Relaxed structures: Fm-3m LaN(100) on Fm-3m MgSe(100)

1 cell of LaN(100) on 1 of MgSe(100), with [01-1] along [011]; the film is strained by +3.0% and +3.0% in the plane and −1.6% along its normal. The learned potential PET-MAD placed the film on the substrate, for up to three pairs of terminations. DFT then relaxed up to 6 Å on each side of the interface, with the rest of the substrate held and the rest of the film rigid, and the same atoms of each slab alone.

The interface (9 La, 7 Mg, 9 N and 7 Se atoms), relaxed in r2SCAN+rVV10:
32
Lattice="3.8544 0 0 0 3.8544 0 0 0 53.76" pbc="T T F"
Se 1.933 1.92 7.051
Mg 0.005 3.851 7.265
Mg 1.928 1.928 9.788
Se 3.853 3.852 9.895
Mg 0 0 12.583
Se 1.927 1.927 12.583
Se 0 0 15.308
Mg 1.927 1.927 15.308
Mg 0 0 18.034
Se 1.927 1.927 18.034
Mg 1.915 1.929 20.7
Se 3.842 0.002 20.806
Se 1.917 1.93 23.392
Mg 0.031 0.003 23.841
N 3.815 0.004 26.233
La 2.2 1.932 26.273
La 0.263 0.005 28.785
N 1.897 1.936 28.801
N 0.177 0.005 31.376
La 2.104 1.933 31.376
La 0.177 0.005 33.98
N 2.104 1.933 33.98
N 0.177 0.005 36.584
La 2.104 1.933 36.584
La 0.177 0.005 39.188
N 2.104 1.933 39.188
N 0.177 0.005 41.792
La 2.104 1.933 41.792
La 0.178 0.033 44.331
N 2.106 1.945 44.387
N 0.149 3.55 46.725
La 2.11 2.027 46.814

The strained slab of Fm-3m LaN(100) alone (9 La and 9 N atoms), relaxed in r2SCAN+rVV10:
18
Lattice="3.8544 0 0 0 3.8544 0 0 0 33.6" pbc="T T F"
La 2.151 1.94 6.486
N 3.668 0.012 6.619
N 2.043 1.942 8.923
La 0.175 0.01 8.986
N 0.123 0.012 11.591
La 2.051 1.939 11.591
La 0.123 0.012 14.195
N 2.051 1.939 14.195
N 0.123 0.012 16.799
La 2.051 1.939 16.799
La 0.123 0.012 19.403
N 2.051 1.939 19.403
N 0.123 0.012 22.007
La 2.051 1.939 22.007
La 0.124 0.039 24.547
N 2.053 1.951 24.602
N 0.095 3.556 26.941
La 2.057 2.033 27.03
